Relaxed structures: Ti4In2CO

In Ti4In2CO, every Ti atom was replaced by V, Zr or Hf. Each began in the structure of Ti4In2CO, and the atoms and the lattice relaxed within its symmetry.

Ti4In2CO (P-3m1), relaxed in SOGGA (VASP):
{"group": "P-3m1", "cell": {"a": 3.082, "c": 13.862}, "sites": [["C", "1a", 0, 0, 0], ["In", "2d", "1/3", "2/3", 0.7483], ["O", "1b", 0, 0, 0.5], ["Ti", "2d", "1/3", "2/3", 0.08], ["Ti", "2d", "1/3", "2/3", 0.4199]]}

Ti4In2CO (P-3m1), relaxed in WC (Quantum ESPRESSO):
{"group": "P-3m1", "cell": {"a": 3.1, "c": 13.854}, "sites": [["C", "1a", 0, 0, 0], ["In", "2d", "1/3", "2/3", 0.7479], ["O", "1b", 0, 0, 0.5], ["Ti", "2d", "1/3", "2/3", 0.08], ["Ti", "2d", "1/3", "2/3", 0.4204]]}

Ti4In2CO (P-3m1), relaxed in r2SCAN+SOC (our DFT code):
{"group": "P-3m1", "cell": {"a": 3.102, "c": 14.058}, "sites": [["C", "1a", 0, 0, 0], ["In", "2d", "1/3", "2/3", 0.7488], ["O", "1b", 0, 0, 0.5], ["Ti", "2d", "1/3", "2/3", 0.0796], ["Ti", "2d", "1/3", "2/3", 0.4181]]}

Ti4In2CO (P-3m1), relaxed in HISS (our DFT code):
{"group": "P-3m1", "cell": {"a": 3.064, "c": 14.07}, "sites": [["C", "1a", 0, 0, 0], ["In", "2d", "1/3", "2/3", 0.749], ["O", "1b", 0, 0, 0.5], ["Ti", "2d", "1/3", "2/3", 0.0788], ["Ti", "2d", "1/3", "2/3", 0.4165]]}

Ti4In2CO (P-3m1), relaxed in HSE06 (our DFT code):
{"group": "P-3m1", "cell": {"a": 3.081, "c": 14.071}, "sites": [["C", "1a", 0, 0, 0], ["In", "2d", "1/3", "2/3", 0.7489], ["O", "1b", 0, 0, 0.5], ["Ti", "2d", "1/3", "2/3", 0.079], ["Ti", "2d", "1/3", "2/3", 0.4176]]}

V4In2CO (P-3m1), relaxed in PBEsol (our DFT code):
{"group": "P-3m1", "cell": {"a": 3.084, "c": 12.833}, "sites": [["C", "1a", 0, 0, 0], ["In", "2d", "1/3", "2/3", 0.7462], ["O", "1b", 0, 0, 0.5], ["V", "2d", "1/3", "2/3", 0.0761], ["V", "2d", "1/3", "2/3", 0.4319]]}

V4In2CO (P-3m1), relaxed in SOGGA (VASP):
{"group": "P-3m1", "cell": {"a": 3.072, "c": 12.84}, "sites": [["C", "1a", 0, 0, 0], ["In", "2d", "1/3", "2/3", 0.7463], ["O", "1b", 0, 0, 0.5], ["V", "2d", "1/3", "2/3", 0.0766], ["V", "2d", "1/3", "2/3", 0.4311]]}

V4In2CO (P-3m1), relaxed in WC (Quantum ESPRESSO):
{"group": "P-3m1", "cell": {"a": 3.089, "c": 12.851}, "sites": [["C", "1a", 0, 0, 0], ["In", "2d", "1/3", "2/3", 0.7462], ["O", "1b", 0, 0, 0.5], ["V", "2d", "1/3", "2/3", 0.0764], ["V", "2d", "1/3", "2/3", 0.4316]]}

V4In2CO (P-3m1), relaxed in r2SCAN+SOC (our DFT code):
{"group": "P-3m1", "cell": {"a": 3.116, "c": 12.885}, "sites": [["C", "1a", 0, 0, 0], ["In", "2d", "1/3", "2/3", 0.746], ["O", "1b", 0, 0, 0.5], ["V", "2d", "1/3", "2/3", 0.0751], ["V", "2d", "1/3", "2/3", 0.433]]}

V4In2CO (P-3m1), relaxed in HISS (our DFT code):
{"group": "P-3m1", "cell": {"a": 3.101, "c": 12.734}, "sites": [["C", "1a", 0, 0, 0], ["In", "2d", "1/3", "2/3", 0.7462], ["O", "1b", 0, 0, 0.5], ["V", "2d", "1/3", "2/3", 0.0728], ["V", "2d", "1/3", "2/3", 0.4348]]}

V4In2CO (P-3m1), relaxed in HSE06 (our DFT code):
{"group": "P-3m1", "cell": {"a": 3.11, "c": 12.794}, "sites": [["C", "1a", 0, 0, 0], ["In", "2d", "1/3", "2/3", 0.746], ["O", "1b", 0, 0, 0.5], ["V", "2d", "1/3", "2/3", 0.0734], ["V", "2d", "1/3", "2/3", 0.4345]]}

Zr4In2CO (P-3m1), relaxed in PBEsol (our DFT code):
{"group": "P-3m1", "cell": {"a": 3.302, "c": 14.759}, "sites": [["C", "1a", 0, 0, 0], ["In", "2d", "1/3", "2/3", 0.7477], ["O", "1b", 0, 0, 0.5], ["Zr", "2d", "1/3", "2/3", 0.084], ["Zr", "2d", "1/3", "2/3", 0.4158]]}

Zr4In2CO (P-3m1), relaxed in r2SCAN+SOC (our DFT code):
{"group": "P-3m1", "cell": {"a": 3.323, "c": 14.947}, "sites": [["C", "1a", 0, 0, 0], ["In", "2d", "1/3", "2/3", 0.7483], ["O", "1b", 0, 0, 0.5], ["Zr", "2d", "1/3", "2/3", 0.0837], ["Zr", "2d", "1/3", "2/3", 0.4143]]}

Zr4In2CO (P-3m1), relaxed in HSE06 (our DFT code):
{"group": "P-3m1", "cell": {"a": 3.31, "c": 14.921}, "sites": [["C", "1a", 0, 0, 0], ["In", "2d", "1/3", "2/3", 0.748], ["O", "1b", 0, 0, 0.5], ["Zr", "2d", "1/3", "2/3", 0.0833], ["Zr", "2d", "1/3", "2/3", 0.4151]]}

Hf4In2CO (P-3m1), relaxed in PBEsol (our DFT code):
{"group": "P-3m1", "cell": {"a": 3.256, "c": 14.662}, "sites": [["C", "1a", 0, 0, 0], ["Hf", "2d", "1/3", "2/3", 0.0837], ["Hf", "2d", "1/3", "2/3", 0.4141], ["In", "2d", "1/3", "2/3", 0.749], ["O", "1b", 0, 0, 0.5]]}

Hf4In2CO (P-3m1), relaxed in r2SCAN+SOC (our DFT code):
{"group": "P-3m1", "cell": {"a": 3.26, "c": 14.878}, "sites": [["C", "1a", 0, 0, 0], ["Hf", "2d", "1/3", "2/3", 0.083], ["Hf", "2d", "1/3", "2/3", 0.4121], ["In", "2d", "1/3", "2/3", 0.7501], ["O", "1b", 0, 0, 0.5]]}

Hf4In2CO (P-3m1), relaxed in HSE06 (our DFT code):
{"group": "P-3m1", "cell": {"a": 3.269, "c": 14.872}, "sites": [["C", "1a", 0, 0, 0], ["Hf", "2d", "1/3", "2/3", 0.083], ["Hf", "2d", "1/3", "2/3", 0.4134], ["In", "2d", "1/3", "2/3", 0.7493], ["O", "1b", 0, 0, 0.5]]}

Hf4In2CO (P-3m1), held on the lattice of Ti4In2CO, relaxed in r2SCAN (our DFT code):
{"group": "P-3m1", "cell": {"a": 3.102, "c": 14.066}, "sites": [["C", "1a", 0, 0, 0], ["Hf", "2d", "1/3", "2/3", 0.0868], ["Hf", "2d", "1/3", "2/3", 0.4099], ["In", "2d", "1/3", "2/3", 0.7502], ["O", "1b", 0, 0, 0.5]]}

Hf4In2CO (P-3m1), held on the lattice of Ti4In2CO, relaxed in PBEsol (our DFT code):
{"group": "P-3m1", "cell": {"a": 3.092, "c": 13.862}, "sites": [["C", "1a", 0, 0, 0], ["Hf", "2d", "1/3", "2/3", 0.0875], ["Hf", "2d", "1/3", "2/3", 0.4111], ["In", "2d", "1/3", "2/3", 0.7494], ["O", "1b", 0, 0, 0.5]]}

Hf4In2CO (P-3m1), held on the lattice of Ti4In2CO, relaxed in r2SCAN+SOC (our DFT code):
{"group": "P-3m1", "cell": {"a": 3.102, "c": 14.059}, "sites": [["C", "1a", 0, 0, 0], ["Hf", "2d", "1/3", "2/3", 0.0868], ["Hf", "2d", "1/3", "2/3", 0.4099], ["In", "2d", "1/3", "2/3", 0.7503], ["O", "1b", 0, 0, 0.5]]}

Hf4In2CO (P-3m1), held on the lattice of Ti4In2CO, relaxed in HSE06 (our DFT code):
{"group": "P-3m1", "cell": {"a": 3.081, "c": 14.078}, "sites": [["C", "1a", 0, 0, 0], ["Hf", "2d", "1/3", "2/3", 0.0869], ["Hf", "2d", "1/3", "2/3", 0.4103], ["In", "2d", "1/3", "2/3", 0.7498], ["O", "1b", 0, 0, 0.5]]}
